Relaxed surfaces of Tl2In2S3Se (Fmm2)

Miller indices refer to the conventional cell with roughly a = 11.1 Å, b = 6.7 Å, c = 11.2 Å. A slab's termination, or an adsorbate's site, needn't be the most stable one. Unless it was free, the lattice is the bulk crystal's, which may come from another functional.

A (001) slab (6 In, 9 S, 3 Se and 6 Tl atoms), relaxed in r2SCAN+rVV10 with the first 12 atoms held:
24
Lattice="6.5146 0 0 -3.0571 5.7528 0 0 0 31.0349" pbc="T T F"
S 1.729 2.876 11.832
Tl 3.257 0 12.745
Tl -1.529 2.876 12.745
Se 0 0 13.562
In 0.874 1.454 15.547
S 3.329 1.915 15.526
S 0.128 3.838 15.526
In 2.584 4.299 15.547
S 0 0 17.377
Tl 3.257 0 18.29
Tl -1.529 2.876 18.29
Se 1.729 2.876 19.107
Tl 3.257 0 7.576
Se 1.729 2.876 7.991
S 4.882 0.872 9.989
In 0.773 1.501 9.976
In 2.684 4.252 9.976
S -1.425 4.88 9.989
S 4.88 0.868 21.103
In 0.766 1.502 21.113
In 2.692 4.25 21.113
S -1.423 4.885 21.103
S 1.729 2.876 22.935
Tl 3.257 0 23.483

A (100) slab (6 In, 9 S, 3 Se and 6 Tl atoms), relaxed in r2SCAN+rVV10 with the first 12 atoms held:
24
Lattice="6.4814 0 0 -3.0062 5.7421 0 0 0 31.1512" pbc="T T F"
S 1.723 2.88 11.859
Tl 3.219 0.013 12.784
Tl 4.957 2.884 12.784
S 6.467 0.009 13.708
In 0.863 1.417 15.576
S 3.307 1.921 15.576
Se 0.043 3.897 15.576
In 2.62 4.32 15.576
S 6.467 0.009 17.443
Tl 3.219 0.013 18.367
Tl 4.957 2.884 18.367
S 1.723 2.88 19.292
Tl 0.087 5.411 7.518
S 1.76 2.887 8.126
Se 4.757 0.965 9.901
In 0.806 1.527 9.966
In 2.669 4.246 9.993
S -1.407 4.873 10.03
S -1.407 4.873 21.121
In 0.806 1.527 21.185
In 2.669 4.246 21.158
Se 4.757 0.965 21.251
S 1.76 2.887 23.025
Tl 0.087 5.411 23.634

A (001) slab (6 In, 9 S, 3 Se and 6 Tl atoms), relaxed in r2SCAN+rVV10 with the first 11 atoms held:
24
Lattice="6.5146 0 0 -3.0571 5.7528 0 0 0 30.1218" pbc="T T F"
S 1.729 2.876 11.832
Tl 3.257 0 12.745
Tl -1.529 2.876 12.745
Se 0 0 13.562
In 0.874 1.454 15.547
S 3.329 1.915 15.526
S 0.128 3.838 15.526
In 2.584 4.299 15.547
S 0 0 17.377
Tl 3.257 0 18.29
Tl -1.529 2.876 18.29
Tl 3.257 0 7.279
Tl -1.529 2.876 7.279
Se 1.729 2.876 7.981
S 4.918 0.96 9.856
S -1.461 4.793 9.856
In 0.859 1.429 10.038
In 2.599 4.324 10.038
Se 1.729 2.876 18.858
S 4.926 0.955 20.782
S -1.468 4.798 20.782
In 0.859 1.429 20.962
In 2.599 4.324 20.962
S 1.729 2.876 22.697

A (101) slab (6 In, 9 S, 3 Se and 6 Tl atoms), relaxed in r2SCAN+rVV10 with the first 8 atoms held:
24
Lattice="6.7119 0 0 0 7.8692 0 0 0 24.9782" pbc="T T F"
Se 3.356 6.474 11.135
S 0 1.313 11.212
In 1.659 0.003 12.543
In 5.053 0.003 12.543
Tl 1.678 3.917 12.522
Tl 5.034 3.917 12.522
S 3.356 1.292 13.841
S 0 6.533 13.844
Se 0 2.567 7.184
S 3.356 5.343 7.387
In 1.689 3.956 8.562
In 5.023 3.956 8.562
Tl 1.671 0.023 8.687
Tl 5.041 0.023 8.687
S 3.356 2.58 9.888
S 0 5.258 9.918
Se 0 2.473 15.077
S 3.356 5.262 15.138
Tl 1.698 7.803 16.357
Tl 5.014 7.803 16.357
In 1.696 3.92 16.496
In 5.016 3.92 16.496
S 3.356 2.568 17.711
S 0 5.285 17.66
